Relaxed structures: Fd-3m Ge(100) on R-3m Sr3V2O8(0001)

5 cells of Ge(100) on 3 of Sr3V2O8(0001), with [001] along [1-210]; the film is strained by +2.5% and −1.4% in the plane and −0.4% along its normal. The learned potential PET-MAD placed the film on the substrate, for up to three pairs of terminations. DFT then relaxed up to 6 Å on each side of the interface, with the rest of the substrate held and the rest of the film rigid, and the same atoms of each slab alone.

The strained slab of Fd-3m Ge(100) alone (Ge80H10), relaxed in r2SCAN+rVV10:
90
Lattice="5.5787 0 0 -2.7894 14.4939 0 0 0 35.84" pbc="T T F"
Ge -1.276 8.075 6.793
Ge -1.3 13.894 6.831
Ge 4.073 2.096 7.154
Ge 2.604 6.321 7.588
Ge 2.595 12.1 7.588
Ge 3.348 9.871 8.345
Ge 0.464 1.206 8.35
Ge 3.438 4.151 8.376
Ge 0.438 7.145 8.418
Ge 0.42 12.918 8.418
Ge 1.863 2.718 9.755
Ge -0.872 11.384 9.835
Ge -0.827 5.637 9.892
Ge 1.834 8.624 9.851
Ge 1.811 14.372 9.884
Ge 3.254 7.102 11.233
Ge -2.316 12.872 11.23
Ge 3.223 1.32 11.277
Ge 0.508 4.137 11.274
Ge 0.455 9.979 11.322
Ge 4.657 2.727 12.679
Ge 1.867 5.626 12.679
Ge -0.922 8.524 12.679
Ge 1.867 11.423 12.679
Ge -0.922 14.322 12.679
Ge 0.473 1.278 14.088
Ge 3.262 4.176 14.088
Ge 0.473 7.075 14.088
Ge 3.262 9.974 14.088
Ge 0.473 12.873 14.088
Ge 1.867 2.727 15.497
Ge -0.922 5.626 15.497
Ge 1.867 8.524 15.497
Ge -0.922 11.423 15.497
Ge 1.867 14.322 15.497
Ge 3.262 1.278 16.906
Ge 0.473 4.176 16.906
Ge 3.262 7.075 16.906
Ge 0.473 9.974 16.906
Ge -2.317 12.873 16.906
Ge 4.657 2.727 18.315
Ge 1.867 5.626 18.315
Ge -0.922 8.524 18.315
Ge 1.867 11.423 18.315
Ge -0.922 14.322 18.315
Ge 0.473 1.278 19.724
Ge 3.262 4.176 19.724
Ge 0.473 7.075 19.724
Ge 3.262 9.974 19.724
Ge 0.473 12.873 19.724
Ge 1.867 2.727 21.133
Ge -0.922 5.626 21.133
Ge 1.867 8.524 21.133
Ge -0.922 11.423 21.133
Ge 1.867 14.322 21.133
Ge 3.262 1.278 22.542
Ge 0.473 4.176 22.542
Ge 3.262 7.075 22.542
Ge 0.473 9.974 22.542
Ge -2.317 12.873 22.542
Ge 4.656 2.728 23.952
Ge 1.867 5.627 23.952
Ge -0.923 8.526 23.952
Ge 1.867 11.425 23.952
Ge -0.923 14.324 23.952
Ge 0.472 1.278 25.367
Ge 3.261 4.177 25.367
Ge 0.472 7.076 25.367
Ge 3.261 9.975 25.367
Ge 0.472 12.873 25.367
Ge 1.865 2.729 26.767
Ge -0.924 5.628 26.767
Ge 1.865 8.527 26.767
Ge -0.924 11.426 26.767
Ge 1.865 14.324 26.767
Ge 3.267 1.286 28.139
Ge 0.478 4.184 28.139
Ge 3.267 7.083 28.139
Ge 0.478 9.982 28.139
Ge -2.312 12.881 28.139
H 2.378 0.502 29.089
H 4.167 2.08 29.07
H -0.412 3.4 29.089
H 1.377 4.979 29.07
H 2.378 6.299 29.089
H -1.412 7.878 29.07
H -0.411 9.198 29.089
H 1.377 10.777 29.07
H 2.378 12.097 29.089
H -1.412 13.675 29.07
